Relaxed surfaces of Mg3WN4 (Pnma)

Miller indices refer to the conventional cell with roughly a = 11.6 Å, b = 6.7 Å, c = 5.4 Å. A slab's termination, or an adsorbate's site, needn't be the most stable one. Unless it was free, the lattice is the bulk crystal's, which may come from another functional.

A (100) slab (12 Mg, 16 N and 4 W atoms), relaxed in r2SCAN+rVV10:
32
Lattice="5.3098 0 0 0 6.7517 0 0 0 24.4497" pbc="T T F"
N 1.579 0.136 7.489
N 1.579 3.236 7.489
Mg 3.551 0.026 7.629
Mg 3.551 3.346 7.629
Mg 1.022 5.062 8.207
W 0.992 1.686 8.304
N 4.412 1.686 8.288
N 4.164 5.062 8.427
N 1.558 1.686 10.102
Mg 3.768 1.686 10.236
W 4.394 5.062 10.305
N 0.922 5.062 10.379
Mg 1.659 3.381 11.236
N 3.783 3.524 11.165
N 3.783 6.599 11.165
Mg 1.659 6.743 11.236
Mg 4.314 0.005 13.168
N 1.128 0.149 13.239
N 1.128 3.223 13.239
Mg 4.314 3.367 13.168
N 3.577 1.686 14.026
W 1.739 1.686 14.099
Mg 1.113 5.062 14.169
N 4.212 5.062 14.302
N 1.509 1.686 15.978
N 1.757 5.062 16.117
W 3.647 5.062 16.1
Mg 3.677 1.686 16.198
Mg 0.896 3.402 16.776
Mg 0.896 6.722 16.776
N 4.234 3.512 16.915
N 4.234 6.612 16.915

A (210) slab (36 Mg, 48 N and 12 W atoms), relaxed in r2SCAN+rVV10:
96
Lattice="5.3098 0 0 0 17.8284 0 0 0 27.1228" pbc="T T F"
N 4.279 8.138 7.443
N 3.685 17.052 7.443
Mg 1.01 8.305 7.52
Mg 1.645 17.219 7.52
Mg 3.657 1.192 7.835
N 1.603 1.38 7.841
Mg 4.308 10.107 7.835
N 1.052 10.294 7.841
N 4.282 5.269 8.541
N 3.682 14.183 8.541
Mg 0.959 5.136 8.638
Mg 1.696 14.05 8.638
N 1.779 6.954 8.763
W 3.675 6.987 8.764
N 0.876 15.869 8.763
W 4.289 15.901 8.764
W 1.007 1.952 9.493
N 4.444 1.971 9.483
W 1.648 10.867 9.493
N 3.521 10.885 9.483
N 1.597 3.695 9.866
Mg 3.701 3.839 9.878
N 1.058 12.61 9.866
Mg 4.263 12.753 9.878
N 4.209 7.606 10.467
N 3.755 16.52 10.467
Mg 1.043 7.648 10.597
Mg 1.612 16.562 10.597
N 1.549 0.785 10.84
N 1.106 9.699 10.84
Mg 3.743 0.704 10.95
Mg 4.222 9.618 10.95
Mg 1.601 4.417 11.821
Mg 1.054 13.331 11.821
N 3.77 4.347 11.895
N 4.195 13.261 11.895
Mg 3.704 6.412 12.063
Mg 4.261 15.326 12.063
N 1.567 6.461 12.2
N 1.088 15.376 12.2
Mg 1.612 1.301 12.841
Mg 1.042 10.215 12.841
N 3.74 1.44 12.893
N 4.225 10.355 12.893
W 4.32 3.186 13.236
W 3.645 12.1 13.236
N 0.872 3.163 13.258
N 1.783 12.077 13.258
W 0.99 7.041 13.887
N 4.438 7.065 13.865
W 1.665 15.956 13.887
N 3.527 15.979 13.865
N 1.57 8.787 14.23
N 1.085 17.701 14.23
Mg 4.267 0.013 14.282
Mg 3.697 8.927 14.282
N 3.743 3.766 14.922
N 4.222 12.681 14.922
Mg 1.606 3.816 15.059
Mg 1.049 12.73 15.059
N 1.54 5.881 15.228
N 1.115 14.795 15.228
Mg 3.709 5.811 15.302
Mg 4.255 14.725 15.302
Mg 1.088 0.609 16.173
Mg 1.567 9.524 16.173
N 4.204 0.529 16.283
N 3.761 9.443 16.283
Mg 4.267 2.58 16.526
Mg 3.698 11.494 16.526
N 1.1 2.622 16.655
N 1.554 11.536 16.655
Mg 1.609 6.389 17.245
Mg 1.046 15.303 17.245
N 3.713 6.532 17.257
N 4.252 15.447 17.257
N 0.866 8.257 17.64
W 4.303 8.275 17.63
N 1.789 17.171 17.64
W 3.662 17.19 17.63
W 1.635 3.241 18.359
N 3.53 3.273 18.36
W 1.02 12.155 18.359
N 4.434 12.188 18.36
Mg 4.351 5.092 18.485
Mg 3.614 14.006 18.485
N 1.027 4.959 18.582
N 1.628 13.873 18.582
Mg 1.002 0.121 19.287
N 3.707 8.848 19.282
Mg 1.653 9.035 19.287
N 4.258 17.762 19.282
Mg 4.3 1.923 19.603
Mg 3.665 10.837 19.603
N 1.03 2.09 19.68
N 1.624 11.004 19.68

A (310) slab (48 Mg, 64 N and 16 W atoms), relaxed in r2SCAN+rVV10:
128
Lattice="5.3098 0 0 0 23.362 0 0 0 29.8703" pbc="T T F"
N 1.624 18.625 7.43
N 3.679 16.397 7.46
Mg 1.638 16.607 7.51
Mg 3.662 18.408 7.453
W 1.012 19.506 8.94
N 4.429 19.506 8.92
N 0.874 15.47 8.961
W 4.288 15.498 8.961
N 3.682 13.767 9.074
N 1.593 21.253 9.092
N 4.28 7.594 9.239
Mg 4.309 9.601 9.213
N 1.054 9.785 9.182
Mg 1.694 13.659 9.194
Mg 1.011 7.772 9.279
Mg 3.569 21.265 9.261
N 3.757 16.423 10.521
N 1.546 18.552 10.47
Mg 1.607 16.503 10.628
Mg 3.758 18.474 10.585
Mg 1.029 22.455 10.635
W 1.649 10.688 10.677
N 3.522 10.705 10.664
N 1.06 12.473 10.679
Mg 4.263 12.618 10.662
N 1.78 6.702 10.772
W 3.676 6.736 10.767
N 4.173 22.371 10.81
N 4.284 5.008 10.898
N 1.576 1.023 11.024
Mg 0.959 4.896 11.018
Mg 3.563 0.884 11.077
N 1.108 9.819 12.236
N 4.21 7.69 12.308
Mg 4.266 15.556 12.307
Mg 1.639 19.47 12.304
N 3.763 19.65 12.319
Mg 1.045 7.759 12.425
Mg 4.223 9.76 12.36
N 1.093 15.636 12.43
W 4.381 21.409 12.427
W 0.996 1.942 12.509
N 4.435 1.968 12.497
N 1.597 3.723 12.506
Mg 3.701 3.879 12.493
Mg 1.058 13.557 12.459
N 0.91 21.362 12.508
N 4.199 13.502 12.55
N 3.533 16.571 13.932
N 1.094 18.329 13.934
N 3.769 22.311 13.948
W 1.671 16.548 13.959
Mg 4.278 18.476 13.956
N 1.558 1.078 14.066
Mg 3.705 6.838 14.112
Mg 1.044 10.716 14.098
N 4.226 10.862 14.123
N 1.786 12.624 14.124
W 3.647 12.641 14.1
Mg 1.654 22.381 14.107
Mg 3.747 1.033 14.186
N 1.568 6.911 14.234
Mg 1.603 4.832 14.274
N 3.773 4.779 14.365
N 1.118 15.683 15.505
N 4.222 13.551 15.636
Mg 4.258 15.63 15.596
N 4.441 7.838 15.746
N 1.571 9.6 15.748
Mg 1.092 19.429 15.685
W 0.992 7.82 15.77
Mg 3.699 9.745 15.773
Mg 1.051 13.624 15.759
N 4.213 19.384 15.804
Mg 4.308 21.442 15.763
Mg 1.623 1.986 15.915
N 3.749 2.132 15.936
N 0.878 3.891 15.938
W 4.326 3.914 15.912
N 1.114 21.513 15.922
N 1.544 6.96 17.32
N 3.748 4.826 17.44
Mg 3.713 6.905 17.411
Mg 3.699 12.703 17.445
Mg 1.046 16.583 17.377
N 4.252 16.739 17.364
N 1.78 18.494 17.374
W 3.651 18.519 17.361
W 1.726 22.415 17.443
N 3.565 22.462 17.362
Mg 1.568 10.701 17.51
N 1.108 0.812 17.551
Mg 4.294 0.992 17.566
Mg 1.611 4.906 17.563
N 3.763 10.643 17.634
N 1.555 12.772 17.562
N 4.231 19.439 18.846
Mg 0.908 19.577 18.794
Mg 3.614 15.566 18.852
N 1.629 15.454 18.972
W 1.021 13.726 19.104
N 4.435 13.759 19.098
N 1.518 21.453 19.061
Mg 4.262 3.959 19.242
Mg 1.608 7.844 19.208
N 3.715 7.989 19.191
N 0.867 9.757 19.206
W 4.304 9.773 19.193
Mg 3.684 21.368 19.235
Mg 1.103 1.988 19.286
N 1.102 4.039 19.349
N 4.201 1.91 19.4
Mg 3.666 12.69 20.591
N 1.626 12.868 20.631
Mg 0.914 22.559 20.609
Mg 4.349 6.803 20.676
N 3.709 10.677 20.689
Mg 1.654 10.86 20.657
N 1.027 6.695 20.796
N 4.248 22.57 20.779
W 3.667 0.956 20.93
W 1.634 4.964 20.909
N 3.529 4.992 20.909
N 1.774 0.955 20.951
N 4.279 1.837 22.44
Mg 1.007 2.054 22.417
Mg 4.293 3.855 22.36
N 1.025 4.065 22.41

A (011) slab (36 Mg, 48 N and 12 W atoms), relaxed in r2SCAN+rVV10:
96
Lattice="8.5895 0 0 0 11.6408 0 0 0 27.657" pbc="T T F"
N 0.888 6.896 7.853
N 5.183 10.566 7.853
Mg 5.425 0.913 8.012
Mg 1.13 4.908 8.012
N 7.022 1.932 8.558
N 2.728 3.888 8.558
Mg 2.493 7.827 8.563
Mg 6.788 9.634 8.563
N 6.765 7.692 8.936
N 2.471 9.769 8.936
Mg 2.338 1.998 9.122
Mg 6.633 3.822 9.122
W 8.337 6.846 9.294
W 4.042 10.615 9.294
N 3.92 0.884 9.492
N 8.215 4.937 9.492
N 3.649 6.628 9.749
N 7.944 10.834 9.749
W 7.835 1.024 9.976
W 3.54 4.796 9.976
Mg 5.311 7.686 10.365
Mg 1.016 9.775 10.365
N 0.864 1.856 10.485
N 5.159 3.965 10.485
N 0.643 7.716 10.731
N 4.938 9.745 10.731
Mg 4.882 1.927 10.992
Mg 0.587 3.894 10.992
N 6.694 1.115 11.445
N 2.4 4.706 11.445
Mg 2.282 6.802 11.567
Mg 6.577 10.66 11.567
Mg 1.954 1.023 12.039
Mg 6.249 4.798 12.039
N 6.177 6.889 12.079
N 1.882 10.573 12.079
Mg 8.011 7.756 12.431
Mg 3.716 9.705 12.431
N 3.702 1.886 12.7
N 7.997 3.934 12.7
N 3.45 7.703 13.017
N 7.745 9.758 13.017
Mg 7.555 1.933 13.103
Mg 3.26 3.887 13.103
W 5.036 6.84 13.53
W 0.742 10.621 13.53
N 0.565 0.825 13.789
N 4.86 4.995 13.789
N 0.448 6.646 13.868
N 4.742 10.815 13.868
W 4.566 1.02 14.127
W 0.271 4.801 14.127
N 6.151 1.883 14.64
N 1.857 3.938 14.64
Mg 2.047 7.754 14.554
Mg 6.342 9.708 14.554
N 5.899 7.707 14.957
N 1.605 9.755 14.957
Mg 1.591 1.936 15.226
Mg 5.886 3.885 15.226
N 3.425 1.068 15.578
N 7.72 4.752 15.578
Mg 7.648 6.843 15.618
Mg 3.353 10.618 15.618
Mg 7.32 0.981 16.09
Mg 3.025 4.839 16.09
N 2.908 6.935 16.212
N 7.202 10.526 16.212
Mg 4.72 7.747 16.665
Mg 0.425 9.714 16.665
N 0.369 1.895 16.926
N 4.664 3.925 16.926
N 0.148 7.676 17.172
N 4.443 9.785 17.172
Mg 4.291 1.866 17.292
Mg 8.585 3.955 17.292
W 1.767 6.845 17.681
W 6.062 10.616 17.681
N 5.953 0.807 17.908
N 1.658 5.013 17.908
N 5.682 6.704 18.165
N 1.387 10.757 18.165
W 1.265 1.026 18.363
W 5.56 4.794 18.363
Mg 7.264 7.819 18.535
Mg 2.969 9.642 18.535
N 2.837 1.872 18.721
N 7.131 3.949 18.721
Mg 7.109 2.007 19.094
Mg 2.814 3.813 19.094
N 2.579 7.753 19.099
N 6.874 9.708 19.099
Mg 4.177 6.733 19.645
Mg 8.472 10.728 19.645
N 0.124 1.075 19.804
N 4.419 4.745 19.804

A (100) slab (24 Mg, 32 N and 8 W atoms), relaxed in r2SCAN+rVV10 with the first 36 atoms held:
64
Lattice="5.3098 0 0 0 6.7517 0 0 0 36.0905" pbc="T T F"
Mg 1.614 3.393 11.259
Mg 1.614 6.735 11.259
Mg 4.268 0.017 13.19
N 1.087 0.146 13.246
N 1.087 3.23 13.246
Mg 4.268 3.359 13.19
W 1.662 1.688 14.137
N 3.524 1.688 14.113
Mg 1.076 5.064 14.236
N 4.207 5.064 14.36
N 1.103 1.688 15.91
Mg 4.234 1.688 16.034
W 3.648 5.064 16.133
N 1.786 5.064 16.158
N 4.223 3.522 17.024
N 4.223 6.606 17.024
Mg 1.041 3.393 17.08
Mg 1.041 6.735 17.08
Mg 3.696 0.017 19.011
Mg 3.696 3.359 19.011
N 1.568 0.146 19.067
N 1.568 3.23 19.067
N 4.441 1.688 19.933
W 0.993 1.688 19.958
Mg 1.579 5.064 20.057
N 3.758 5.064 20.18
N 1.552 1.688 21.731
Mg 3.731 1.688 21.854
N 0.869 5.064 21.978
W 4.317 5.064 21.953
N 3.742 3.522 22.844
N 3.742 6.606 22.844
Mg 1.614 3.393 22.9
Mg 1.614 6.735 22.9
Mg 4.268 0.017 24.831
Mg 4.268 3.359 24.831
N 1.53 0.139 7.51
N 1.53 3.237 7.51
Mg 3.502 0.029 7.651
Mg 3.502 3.346 7.651
Mg 0.973 5.064 8.224
W 0.945 1.688 8.328
N 4.364 1.688 8.314
N 4.111 5.064 8.45
N 1.515 1.688 10.124
Mg 3.717 1.688 10.259
W 4.347 5.064 10.327
N 0.874 5.064 10.391
N 3.74 3.527 11.194
N 3.74 6.601 11.194
N 1.085 0.151 24.897
N 1.085 3.225 24.897
N 3.529 1.688 25.7
W 1.693 1.688 25.763
Mg 1.062 5.064 25.832
N 4.17 5.064 25.967
N 1.457 1.688 27.64
N 1.709 5.064 27.777
W 3.6 5.064 27.763
Mg 3.628 1.688 27.867
Mg 0.847 3.405 28.439
Mg 0.847 6.722 28.439
N 4.185 3.514 28.58
N 4.185 6.613 28.58
